Relaxed point defects in MgZnSn2As4 (I-4)

Each is one defect in a periodic cell, named by the atoms that it adds and removes. Nearby atoms may have rearranged, and its site needn't be the most stable one. Unless it was free, the lattice is the bulk crystal's, which may come from another functional.

One interstitial O atom (As24Mg6OSn12Zn6), loosely relaxed in r2SCAN+rVV10:
49
Lattice="2.9711 -8.9134 -5.9239 2.9711 8.9134 -5.9239 8.9134 -2.9711 5.9239" pbc="T T T"
Sn 8.881 -0.094 -8.957
Zn 5.412 -3.053 -8.898
Zn 5.879 2.914 -8.914
As 7.204 -1.661 -7.62
As 4.303 -4.462 -7.307
As 4.421 1.708 -7.324
Mg 8.86 -2.96 -6.082
Sn 5.924 -0.005 -6.019
Sn 11.846 -0.009 -5.952
Sn 5.944 -5.94 -5.934
Mg 2.915 3.256 -5.674
As 7.553 -4.499 -4.472
As 10.24 -1.429 -4.462
As 7.576 1.344 -4.496
As 4.389 -7.394 -4.418
As 13.337 -4.374 -4.389
As 4.391 -1.398 -4.426
O 3.252 4.627 -4.346
As 4.993 5.019 -3.954
Sn 5.986 -2.96 -3.063
Zn 8.884 -5.944 -2.971
Zn 2.921 -0.015 -3.005
Zn 8.926 -0.019 -2.97
Sn 6.056 2.81 -3.01
Sn 11.827 2.943 -2.973
Zn 8.885 5.904 -3.003
Sn 11.8 -2.842 -2.921
As 4.466 -4.574 -1.687
As 7.442 -7.408 -1.588
As 1.515 -1.435 -1.566
As 7.46 -1.4 -1.554
As 4.356 1.409 -1.583
As 7.479 4.469 -1.568
As 10.282 -10.54 -1.517
As 10.307 -4.498 -1.534
As 10.305 1.418 -1.5
Sn 3.142 -2.938 -0.196
Mg 5.953 -5.943 -0.069
Mg 5.965 0.08 -0.055
Sn 8.883 -2.944 -0.013
Mg 0.012 -0.014 -0.016
Sn 8.894 3.012 0.023
Mg 11.781 -5.88 0.07
As 4.617 -1.508 1.444
As 10.414 -7.5 1.526
As 7.338 -4.415 1.491
As 10.448 -1.515 1.512
As 7.351 1.556 1.541
Sn 8.834 -0.065 2.973

One interstitial O atom (As24Mg6OSn12Zn6, charge -1, atomic moments summing to 0.6 μB), loosely relaxed in r2SCAN+rVV10:
49
Lattice="2.9711 -8.9134 -5.9239 2.9711 8.9134 -5.9239 8.9134 -2.9711 5.9239" pbc="T T T"
Zn 5.907 -3.002 -8.861
As 4.482 -4.493 -7.54
As 7.369 -1.538 -7.48
As 4.542 1.601 -7.516
Sn 5.99 -5.981 -6.011
Mg 8.936 -2.94 -5.965
Sn 5.941 0.032 -5.962
Mg 3.01 2.979 -5.943
Sn 5.959 5.933 -5.91
As 7.502 -4.505 -4.492
As 4.333 -1.423 -4.503
As 10.363 -1.396 -4.451
As 7.522 1.497 -4.491
As 4.428 -7.349 -4.433
As 13.5 -4.461 -4.398
As 4.398 4.5 -4.383
As 10.316 -7.091 -4.321
Sn 5.91 -2.975 -3.122
Zn 8.919 0.048 -3.062
Sn 5.96 -8.897 -2.989
Zn 3.003 -5.911 -3.021
Sn 11.875 -2.957 -2.97
Zn 8.905 -5.728 -2.899
Zn 3.137 -0.023 -2.877
Sn 5.959 2.931 -2.946
As 7.471 -1.436 -1.791
As 7.536 -7.337 -1.573
As 4.42 -4.496 -1.579
As 7.497 4.557 -1.573
As 10.356 -10.491 -1.516
As 10.263 -4.345 -1.454
As 1.576 -1.423 -1.531
As 10.329 1.412 -1.526
As 4.606 1.28 -1.403
Mg 11.877 -5.934 -0.158
Mg 6 -5.894 -0.076
Sn 8.965 -8.894 -0.034
Mg 0.046 0.025 -0.017
Sn 8.936 3.055 0.001
Sn 8.802 -2.645 0.22
Mg 6.343 -0.133 0.202
O 7.747 -1.108 1.155
As 10.509 -7.432 1.474
As 7.371 -4.412 1.525
As 4.526 -1.508 1.489
As 10.725 -1.544 1.617
Sn 8.774 -0.128 2.707
Zn 5.955 -2.935 2.923
Sn 8.925 -5.943 2.951

One interstitial Be atom (As24BeMg6Sn12Zn6), loosely relaxed in r2SCAN+rVV10:
49
Lattice="2.9711 -8.9134 -5.9239 2.9711 8.9134 -5.9239 8.9134 -2.9711 5.9239" pbc="T T T"
Sn 8.872 -0.033 -8.858
Zn 5.885 2.917 -8.819
Zn 5.927 -3.01 -8.639
As 7.39 -1.58 -7.355
As 4.486 1.501 -7.404
As 4.446 -4.425 -7.336
Sn 5.936 -5.967 -5.862
Sn 5.974 0.01 -5.861
Sn 11.814 -0.018 -5.919
Mg 8.897 2.909 -5.92
Mg 8.953 -2.96 -5.835
As 13.754 -4.801 -4.555
As 4.169 4.7 -4.492
As 4.353 -7.392 -4.356
As 7.488 -4.502 -4.357
As 4.38 -1.428 -4.357
As 10.295 -1.372 -4.312
As 7.585 1.374 -4.317
Sn 11.959 -3.049 -3.124
Sn 5.881 2.96 -3.092
Zn 2.968 0.033 -2.956
Zn 8.913 -5.901 -2.903
Sn 5.935 -2.969 -2.926
Zn 8.885 -0.07 -2.882
Zn 8.844 5.88 -2.891
As 1.488 -1.514 -1.556
As 10.286 -10.505 -1.492
As 7.47 -7.364 -1.547
As 4.396 -4.574 -1.52
As 10.35 -4.477 -1.52
As 4.374 1.414 -1.495
As 10.389 1.481 -1.515
As 7.396 4.489 -1.496
As 7.444 -1.407 -1.44
Be 11.882 2.884 -0.264
Mg 11.838 -5.883 0.022
Sn 3.026 -2.989 0.013
Sn 8.909 -2.983 0.014
Mg 11.86 -0.078 0.005
Mg 0.023 0.023 -0.025
Mg 5.898 0.032 0.045
Sn 8.845 2.976 0.026
As 10.499 -7.546 1.482
As 7.28 -4.381 1.505
As 4.528 -1.547 1.574
As 10.42 -1.53 1.574
As 7.327 1.546 1.587
Sn 8.892 -5.972 2.758
Sn 8.866 -0.007 3.016

One interstitial Be atom (As24BeMg6Sn12Zn6, charge -2), loosely relaxed in r2SCAN+rVV10:
49
Lattice="2.9711 -8.9134 -5.9239 2.9711 8.9134 -5.9239 8.9134 -2.9711 5.9239" pbc="T T T"
Zn 5.984 -2.878 -8.884
Sn 8.864 -0.018 -8.888
As 4.613 1.493 -7.557
As 4.625 -4.411 -7.521
As 7.438 -1.608 -7.379
Mg 3.096 2.95 -6.09
Mg 3.023 -3.087 -6.021
Sn 5.988 -5.947 -5.939
Mg 8.977 -3.153 -5.92
Sn 5.941 -0.04 -5.918
Sn 5.854 5.931 -5.928
Sn 11.708 -0.092 -5.832
Mg 8.782 3.082 -5.827
As 4.375 -7.412 -4.492
As 9.669 -7.104 -4.499
As 13.48 -4.456 -4.467
As 4.339 -1.481 -4.425
As 7.456 1.419 -4.365
As 4.349 4.477 -4.39
As 7.498 -4.568 -4.293
As 10.197 -1.543 -4.293
Be 10.26 -8.695 -3.166
Zn 3.026 -5.965 -3.053
Sn 11.883 -3.046 -2.976
Sn 5.935 -2.944 -3.002
Zn 2.979 -0.122 -2.919
Zn 8.874 -0.01 -2.91
Sn 5.951 2.984 -2.91
Zn 8.843 5.891 -2.824
Zn 8.7 -5.97 -2.654
As 10.192 -10.24 -1.637
As 4.35 -4.485 -1.555
As 4.351 1.379 -1.594
As 10.427 1.398 -1.64
As 10.339 -4.598 -1.507
As 1.45 -1.425 -1.546
As 7.45 -1.398 -1.458
As 7.62 4.327 -1.409
As 7.261 -7.381 -1.337
Sn 8.979 -2.962 -0.01
Mg 5.791 -0.058 -0.006
Sn 9.043 2.585 0.285
As 10.859 -1.776 1.306
As 10.474 -7.539 1.434
As 7.359 -4.317 1.531
As 4.47 -1.618 1.553
Sn 9.59 0.336 2.164
Sn 8.919 -5.971 2.832
Mg 8.77 -2.835 5.733

One interstitial Be atom (As24BeMg6Sn12Zn6, charge -1, atomic moments summing to 0.5 μB), loosely relaxed in r2SCAN+rVV10:
49
Lattice="2.9711 -8.9134 -5.9239 2.9711 8.9134 -5.9239 8.9134 -2.9711 5.9239" pbc="T T T"
Zn 5.972 -2.914 -8.852
Sn 8.863 0.003 -8.903
As 4.588 1.501 -7.54
As 4.657 -4.414 -7.419
As 7.418 -1.574 -7.414
Mg 3 -3.095 -5.967
Mg 3.082 2.925 -6.042
Sn 6.022 -5.974 -5.901
Mg 8.929 -3.062 -5.918
Sn 11.742 -0.063 -5.886
Sn 5.933 -0.038 -5.919
Mg 8.81 3.028 -5.866
Sn 5.873 5.925 -5.917
As 4.358 -7.388 -4.469
As 9.746 -7.153 -4.539
As 13.445 -4.506 -4.453
As 4.373 -1.514 -4.417
As 7.467 1.405 -4.371
As 4.345 4.484 -4.386
As 7.5 -4.519 -4.315
As 10.239 -1.498 -4.321
Zn 2.979 -5.944 -3.036
Sn 5.93 -2.98 -2.974
Sn 11.878 -3.031 -2.973
Sn 11.828 2.933 -2.988
Zn 2.986 -0.192 -2.922
Zn 8.854 -0.031 -2.91
Sn 5.927 2.958 -2.942
Zn 8.881 5.919 -2.893
Zn 8.75 -5.904 -2.753
As 10.254 -10.252 -1.668
As 4.332 1.365 -1.614
As 10.368 -4.608 -1.511
As 4.344 -4.514 -1.54
As 1.448 -1.438 -1.513
As 7.461 -1.449 -1.466
As 10.328 1.362 -1.521
As 7.526 4.445 -1.485
As 7.331 -7.357 -1.43
Mg 5.797 -0.072 -0.074
Sn 8.97 -3.009 -0.004
Sn 8.862 2.797 0.14
As 10.851 -1.838 1.331
As 10.405 -7.517 1.49
As 7.345 -4.37 1.532
As 4.476 -1.585 1.54
Sn 9.738 0.302 2.269
Be 7.4 0.232 2.755
Mg 8.785 -2.854 5.772

One interstitial Be atom (As64BeMg16Sn32Zn16, charge +2), relaxed in r2SCAN+rVV10:
129
Lattice="0 -11.8845 -11.8478 -11.8845 0 -11.8478 11.8845 0 -11.8478" pbc="T T T"
As -1.453 -10.353 -31.14
Mg 2.95 -8.934 -29.599
As -4.378 -10.465 -28.089
As 1.55 -10.473 -28.08
As -1.588 -7.387 -28.074
Sn -0.011 -8.925 -26.655
Sn 5.944 -8.958 -26.625
Zn 2.94 -5.941 -26.634
As -7.461 -10.497 -25.246
As -1.54 -10.488 -25.215
As 4.389 -10.504 -25.206
As -4.416 -7.366 -25.202
As 1.529 -7.374 -25.217
As -1.523 -4.559 -25.245
Sn -2.968 -8.922 -23.7
Sn 2.974 -8.921 -23.689
Sn 8.901 -8.931 -23.693
Mg 5.929 -5.954 -23.688
Mg 0.018 -5.943 -23.694
Sn 2.964 -2.98 -23.691
Mg -0.011 -0.012 -23.673
As -4.522 -10.356 -22.174
As 1.408 -10.356 -22.173
As -10.46 -10.324 -22.167
As 7.334 -10.35 -22.164
As -1.356 -7.535 -22.181
As 4.53 -7.494 -22.165
As 1.408 -4.409 -22.163
As -1.443 -1.584 -22.163
As -7.396 -7.472 -22.093
As -4.503 -4.438 -22.088
Be -5.95 -5.943 -20.767
Sn 2.961 -11.883 -20.724
Zn -6.001 -9.054 -20.747
Zn 0.017 -8.959 -20.7
Zn 5.936 -8.917 -20.725
Zn 11.831 -8.948 -20.739
Sn 2.972 -5.954 -20.732
Sn 8.892 -5.958 -20.736
Sn -2.779 -5.9 -20.735
Zn 0.032 -2.961 -20.732
Zn 5.928 -2.993 -20.72
As -4.615 -7.335 -19.43
As -7.302 -4.569 -19.424
As -7.404 -10.359 -19.256
As -1.456 -10.344 -19.296
As 4.5 -10.326 -19.293
As 1.44 -7.52 -19.295
As 7.368 -7.517 -19.293
As 4.495 -4.392 -19.289
As 1.435 -1.552 -19.295
As -4.497 -1.55 -19.253
As -10.543 -7.566 -19.239
As -1.362 -4.341 -19.231
Mg -3.046 -8.9 -17.856
Sn 5.924 -11.873 -17.759
Mg 2.968 -8.923 -17.758
Mg 8.904 -8.922 -17.77
Sn 5.934 -5.954 -17.779
Mg 2.958 -2.983 -17.77
Mg 8.894 -2.984 -17.759
Sn -0.007 -0.01 -17.765
Sn 5.94 -0.037 -17.758
Sn 0.033 -5.971 -17.746
Sn 11.833 -5.939 -17.748
Mg -2.971 -2.973 -17.741
Sn -5.958 -5.955 -17.605
As -4.384 -10.448 -16.272
As -1.608 -7.392 -16.291
As -10.297 -4.524 -16.288
As -7.522 -1.464 -16.275
As 1.557 -10.473 -16.247
As -7.541 -7.423 -16.185
As 4.374 -7.372 -16.244
As -4.369 -4.492 -16.189
As 1.567 -4.518 -16.229
As 7.492 -4.534 -16.244
As -1.565 -1.432 -16.23
As 4.357 -1.442 -16.238
Zn -2.97 -11.879 -14.816
Sn -0.037 -8.94 -14.84
Sn 5.944 -8.911 -14.828
Zn -2.97 -5.984 -14.794
Zn 8.89 -5.955 -14.8
Zn 2.974 -5.948 -14.804
Sn -5.969 -2.959 -14.78
Sn -0.008 -2.983 -14.806
Sn 5.924 -2.994 -14.827
Zn -8.928 -0.036 -14.815
Zn -2.979 -0.007 -14.797
Zn 2.955 -0.017 -14.795
As -1.545 -10.492 -13.364
As -4.417 -7.37 -13.363
As 1.503 -7.348 -13.403
As -7.494 -4.543 -13.366
As -1.558 -4.538 -13.382
As 4.4 -4.542 -13.358
As -10.36 -1.418 -13.36
As -4.414 -1.408 -13.364
As 1.52 -1.423 -13.363
As 7.44 -1.407 -13.392
Sn 2.945 -8.944 -11.931
Mg -0.042 -5.961 -11.856
Mg 5.934 -5.952 -11.861
Sn 2.956 -2.985 -11.851
Sn 8.921 -2.96 -11.927
Sn -2.999 -2.993 -11.849
Mg -5.954 -0.014 -11.831
Mg -0.011 -0.011 -11.833
Mg 5.93 -0.01 -11.823
As -1.427 -7.498 -10.323
As -4.554 -4.415 -10.317
As 1.34 -4.377 -10.341
As -7.351 -1.561 -10.319
As -1.433 -1.558 -10.337
As 4.506 -1.557 -10.318
Sn 2.762 -6.011 -8.896
Zn -0.049 -2.964 -8.867
Zn 5.985 -2.863 -8.889
Sn -8.911 -0.016 -8.898
Sn -2.981 -0.032 -8.882
Sn 8.895 -0.007 -8.893
As 1.423 -1.573 -7.458
As -1.464 -4.392 -7.447
As -4.521 -1.582 -7.448
Mg 3.014 -3.008 -6.011
Sn -0.01 -0.015 -5.916
As -1.575 -1.443 -4.398
Sn 0.021 -2.972 -2.989

One interstitial Be atom (As64BeMg16Sn32Zn16, charge +1, atomic moments summing to 0.6 μB), loosely relaxed in r2SCAN+rVV10:
129
Lattice="0 -11.8845 -11.8478 -11.8845 0 -11.8478 11.8845 0 -11.8478" pbc="T T T"
As -1.428 -10.31 -31.142
Sn -0.006 -11.878 -29.617
Mg -2.973 -8.909 -29.606
Mg 2.97 -8.921 -29.624
As -4.382 -10.465 -28.097
As 1.569 -10.461 -28.102
As -1.551 -7.361 -28.088
Sn 0.005 -8.927 -26.669
Zn 2.984 -5.969 -26.667
Zn -2.95 -5.95 -26.646
As -7.487 -10.483 -25.222
As -1.536 -10.474 -25.227
As 4.402 -10.472 -25.238
As 1.548 -7.363 -25.238
As -4.397 -7.347 -25.219
As -1.466 -4.411 -25.178
Be -0.016 -2.982 -23.836
Mg -5.925 -11.876 -23.709
Mg 5.92 -11.863 -23.685
Sn -2.966 -8.918 -23.702
Sn 2.975 -8.924 -23.703
Mg 0.015 -5.999 -23.7
Mg 5.962 -5.963 -23.686
As -10.474 -10.348 -22.173
As -4.535 -10.336 -22.179
As 1.403 -10.34 -22.182
As 7.349 -10.332 -22.181
As -7.35 -7.495 -22.182
As -1.412 -7.483 -22.173
As 4.535 -7.497 -22.181
As -4.571 -4.425 -22.156
As 1.352 -4.303 -22.247
As -1.35 -1.646 -22.249
Sn 2.972 -11.879 -20.753
Sn 8.923 -11.877 -20.747
Zn -5.943 -8.914 -20.739
Zn 0.003 -8.915 -20.738
Zn 5.942 -8.914 -20.721
Sn 2.963 -5.954 -20.746
Sn -2.968 -5.944 -20.738
Zn 5.955 -2.984 -20.726
Zn 0.002 -2.974 -20.648
As -7.378 -10.323 -19.309
As -1.449 -10.309 -19.323
As 4.5 -10.325 -19.296
As -10.435 -7.52 -19.324
As -4.506 -7.507 -19.31
As 1.429 -7.521 -19.295
As 7.385 -7.503 -19.298
As -7.373 -4.393 -19.309
As -1.443 -4.394 -19.281
As 4.524 -4.396 -19.302
As -4.522 -1.55 -19.304
As 1.444 -1.55 -19.283
Sn 0.005 -11.859 -17.822
Mg -2.971 -8.909 -17.776
Mg 2.975 -8.918 -17.757
Sn 0.006 -5.955 -17.769
Sn -5.932 -5.944 -17.786
Sn 5.968 -5.938 -17.76
Mg -2.98 -2.952 -17.777
Mg 2.979 -2.993 -17.778
As -4.389 -10.455 -16.27
As -7.496 -7.378 -16.268
As -1.57 -7.37 -16.252
As -10.288 -4.567 -16.31
As -4.361 -4.522 -16.268
As 1.562 -4.517 -16.253
As -1.562 -1.429 -16.25
As 4.36 -1.423 -16.267
As 1.552 -10.469 -16.242
As 4.385 -7.363 -16.248
As 7.537 -4.499 -16.222
As -7.533 -1.445 -16.224
Zn -2.983 -11.863 -14.819
Zn 2.95 -11.879 -14.799
Sn -5.941 -8.916 -14.823
Sn -0.003 -8.904 -14.822
Sn 5.944 -8.915 -14.821
Zn -2.967 -5.94 -14.809
Zn 2.968 -5.943 -14.811
Sn -5.916 -2.977 -14.835
Sn 0.001 -2.973 -14.82
Sn 5.917 -2.968 -14.835
Zn -2.969 -0.002 -14.81
Zn 2.966 -0.004 -14.809
As -1.548 -10.467 -13.393
As -4.403 -7.358 -13.389
As 1.536 -7.356 -13.379
As -7.436 -4.57 -13.413
As -1.532 -4.535 -13.383
As 4.398 -4.526 -13.382
As -4.399 -1.418 -13.379
As 1.531 -1.41 -13.381
As 7.434 -1.373 -13.412
As -10.417 -1.527 -13.332
Mg -0.015 -11.832 -11.854
Sn -2.974 -8.907 -11.856
Sn 2.966 -8.915 -11.856
Mg 5.922 -5.952 -11.862
Mg 0.002 -5.942 -11.853
Sn -8.793 -3.002 -11.854
Sn -2.961 -2.977 -11.858
Sn 2.962 -2.969 -11.858
Sn 8.787 -2.942 -11.852
Mg -0.002 -0.002 -11.851
As -1.402 -7.49 -10.336
As -4.531 -4.399 -10.331
As 1.406 -4.399 -10.332
As -7.315 -1.523 -10.312
As -1.406 -1.546 -10.333
As 4.531 -1.546 -10.332
Zn -0.003 -8.915 -8.89
Sn -2.97 -5.952 -8.907
Sn 2.973 -5.944 -8.91
Zn 0 -2.972 -8.894
Zn 5.928 -2.962 -8.877
Sn -8.914 -0.002 -8.892
Sn -2.972 -0.002 -8.909
As -1.436 -4.388 -7.468
As -4.513 -1.554 -7.464
As 1.436 -1.557 -7.469
Sn -0.004 -5.972 -5.974
Mg -2.983 -2.979 -5.953
Mg 2.984 -2.964 -5.953
Sn -5.952 -0.003 -5.939
Sn 5.92 -0.007 -5.914
As -1.594 -1.38 -4.46
Sn 0.004 -2.972 -3.162

One interstitial Ni atom (As24Mg6NiSn12Zn6, charge +2, atomic moments summing to 1.5 μB), loosely relaxed in r2SCAN+rVV10:
49
Lattice="2.9711 -8.9134 -5.9239 2.9711 8.9134 -5.9239 8.9134 -2.9711 5.9239" pbc="T T T"
Zn 5.969 -2.964 -8.88
Zn 5.964 2.958 -8.869
As 7.383 -1.548 -7.458
As 4.563 -4.332 -7.39
As 4.525 1.552 -7.447
Mg 2.994 -8.886 -5.912
Sn 5.96 -5.943 -5.887
Mg 2.951 -2.975 -5.882
Mg 8.915 -2.966 -5.949
Sn 5.948 -0.01 -5.92
Sn 11.879 0.009 -5.898
Mg 3.068 3.019 -5.93
As 4.4 -7.371 -4.381
As 7.519 -4.486 -4.413
As 13.487 -4.472 -4.358
As 10.326 -1.454 -4.41
As 4.371 -1.421 -4.41
As 7.509 1.426 -4.415
As 4.414 4.556 -4.398
Sn 5.961 -8.915 -2.964
Zn 8.882 -5.901 -2.952
Sn 5.914 -2.984 -2.968
Zn 8.861 -0.067 -3.017
Zn 3.02 0.054 -2.987
Sn 5.966 2.98 -2.987
Sn 11.878 -2.955 -2.944
Sn 11.937 2.96 -2.912
As 7.505 4.555 -1.563
As 10.329 -10.481 -1.506
As 7.514 -7.361 -1.54
As 10.371 -4.568 -1.539
As 4.398 -4.534 -1.516
As 7.487 -1.457 -1.527
As 1.567 -1.361 -1.532
As 10.242 1.358 -1.534
As 4.404 1.454 -1.548
Mg 5.929 -0.013 -0.054
Mg 5.951 -5.963 -0.022
Sn 8.876 -3.066 -0.015
Sn 3.008 -2.933 -0.004
Sn 8.933 3.089 0.039
Ni 9.292 0.442 0.489
As 4.564 -1.519 1.522
As 10.377 -1.479 1.457
As 7.36 1.51 1.497
As 10.48 -7.511 1.562
As 7.344 -4.472 1.566
Zn 5.975 -2.956 2.927
Sn 8.922 0.054 3.123

One interstitial Ni atom (As24Mg6NiSn12Zn6, charge +4, atomic moments summing to 1.6 μB), loosely relaxed in r2SCAN+rVV10:
49
Lattice="2.9711 -8.9134 -5.9239 2.9711 8.9134 -5.9239 8.9134 -2.9711 5.9239" pbc="T T T"
Zn 5.96 -2.97 -8.887
Sn 8.924 -0.018 -8.886
As 7.358 -1.547 -7.473
As 4.533 1.565 -7.46
As 4.555 -4.362 -7.445
Mg 8.91 -2.942 -5.954
Mg 8.898 2.928 -5.967
Sn 5.951 -5.93 -5.877
Mg 2.973 -3.012 -5.891
Sn 5.956 0.008 -5.916
Sn 11.871 -0.01 -5.894
Mg 3.042 2.995 -5.929
As 4.402 -7.382 -4.4
As 7.526 -4.455 -4.409
As 13.485 -4.465 -4.364
As 10.327 -1.462 -4.397
As 4.378 -1.412 -4.421
As 7.507 1.432 -4.4
As 4.387 4.547 -4.407
Zn 3.006 -5.975 -2.964
Zn 8.832 -5.938 -2.965
Zn 3.007 0.032 -2.987
Zn 8.907 -0.031 -3.028
Sn 5.953 2.992 -2.982
Sn 5.907 -2.959 -2.941
Sn 11.885 -2.964 -2.926
As 10.377 -4.623 -1.576
As 1.556 -1.376 -1.557
As 4.376 1.465 -1.571
As 7.482 4.564 -1.565
As 10.294 -10.511 -1.515
As 7.506 -7.386 -1.548
As 4.385 -4.522 -1.531
As 7.611 -1.42 -1.471
As 10.248 1.402 -1.491
Mg 5.88 -0.008 -0.065
Sn 8.896 -3.174 0.008
Sn 2.983 -2.944 0.002
Mg 0.024 0.015 -0.003
Sn 8.912 3.106 0.048
Ni 8.951 0.093 0.143
As 10.352 -1.492 1.417
As 4.552 -1.528 1.508
As 7.394 1.486 1.469
As 10.475 -7.529 1.551
As 7.296 -4.494 1.556
Zn 5.941 -2.973 2.925
Sn 8.956 -5.957 2.972
Sn 8.895 -0.005 3.106

One interstitial Ni atom (As24Mg6NiSn12Zn6, charge +1, atomic moments summing to 0.8 μB), loosely relaxed in r2SCAN+rVV10:
49
Lattice="2.9711 -8.9134 -5.9239 2.9711 8.9134 -5.9239 8.9134 -2.9711 5.9239" pbc="T T T"
Zn 6 -3.051 -8.882
As 7.343 -1.54 -7.478
As 4.518 -4.389 -7.388
As 4.508 1.588 -7.446
Sn 6.022 -5.991 -5.894
Mg 8.894 -2.951 -5.949
Sn 5.923 0.011 -5.931
Mg 3.006 8.876 -5.91
As 4.378 -7.366 -4.402
As 7.515 -4.48 -4.399
As 13.392 -4.518 -4.37
As 4.391 -1.432 -4.395
As 10.312 -1.415 -4.434
As 7.51 1.429 -4.43
As 4.407 4.5 -4.429
Ni 12.32 -6.46 -3.491
Sn 5.952 -8.913 -2.976
Zn 2.981 -5.937 -2.958
Zn 8.887 -5.922 -2.955
Sn 5.944 -2.962 -2.957
Zn 8.898 -0.005 -3.002
Sn 5.955 2.954 -2.996
Sn 11.849 -2.912 -2.948
Zn 2.999 -0.028 -2.942
As 10.365 1.387 -1.594
As 7.453 4.556 -1.559
As 10.332 -10.505 -1.497
As 7.487 -7.355 -1.53
As 4.416 -4.532 -1.53
As 10.347 -4.532 -1.537
As 1.553 -1.424 -1.52
As 7.509 -1.412 -1.533
As 4.446 1.392 -1.527
Sn 8.928 2.963 -0.141
Sn 8.923 -8.897 -0.003
Mg 5.954 -5.937 -0.012
Mg 11.875 -5.921 0.012
Sn 3.003 -2.969 -0.008
Sn 8.918 -2.98 0
Mg 5.987 -0.026 0.005
Mg 11.867 0.021 -0.006
As 10.492 -7.485 1.518
As 7.364 -4.41 1.52
As 10.53 -1.582 1.51
As 4.548 -1.534 1.529
As 7.365 1.559 1.559
Sn 8.939 -5.938 2.934
Zn 5.96 -2.986 2.941
Sn 8.998 -0.12 3.006

One interstitial Ni atom (As24Mg6NiSn12Zn6, charge +3, atomic moments summing to 0.9 μB), loosely relaxed in r2SCAN+rVV10:
49
Lattice="2.9711 -8.9134 -5.9239 2.9711 8.9134 -5.9239 8.9134 -2.9711 5.9239" pbc="T T T"
Mg 5.932 -0.067 -11.767
Zn 6.044 -2.985 -8.909
As 4.525 -4.414 -7.531
As 7.342 -1.525 -7.463
As 4.533 1.605 -7.444
Mg 8.903 -2.962 -5.981
Mg 2.988 -2.93 -5.905
Sn 5.917 0.008 -5.901
Sn 5.943 -5.929 -5.823
As 10.273 -1.374 -4.483
As 4.346 -7.38 -4.375
As 7.513 -4.442 -4.402
As 4.394 -1.435 -4.365
As 7.484 1.444 -4.415
As 4.388 4.502 -4.447
As 13.282 -4.603 -4.315
Sn 5.951 -8.908 -2.963
Zn 2.982 -5.903 -2.958
Zn 8.845 -5.935 -3
Sn 11.836 -2.796 -2.978
Zn 8.874 0.007 -2.999
Sn 5.9 2.955 -2.981
Sn 5.962 -2.95 -2.897
Zn 2.987 -0.043 -2.892
Ni 11.87 -5.979 -2.844
As 10.332 -4.495 -1.644
As 10.361 1.37 -1.607
As 7.451 4.545 -1.606
As 10.312 -10.549 -1.475
As 7.506 -7.346 -1.55
As 4.411 -4.528 -1.522
As 1.535 -1.427 -1.484
As 7.552 -1.407 -1.493
As 4.367 1.444 -1.498
Sn 8.922 2.971 -0.177
Sn 8.931 -8.881 -0.006
Mg 5.95 -5.953 -0.01
Sn 3.005 -2.968 0.016
Mg 5.963 0.049 0.026
Mg 11.856 0.016 -0.011
Sn 8.923 -2.988 0.09
As 10.509 -7.463 1.493
As 7.356 -4.44 1.538
As 10.562 -1.59 1.531
As 4.555 -1.509 1.515
As 7.486 1.579 1.564
Zn 5.937 -2.96 2.93
Sn 8.952 -5.949 2.963
Sn 8.944 -0.173 2.995
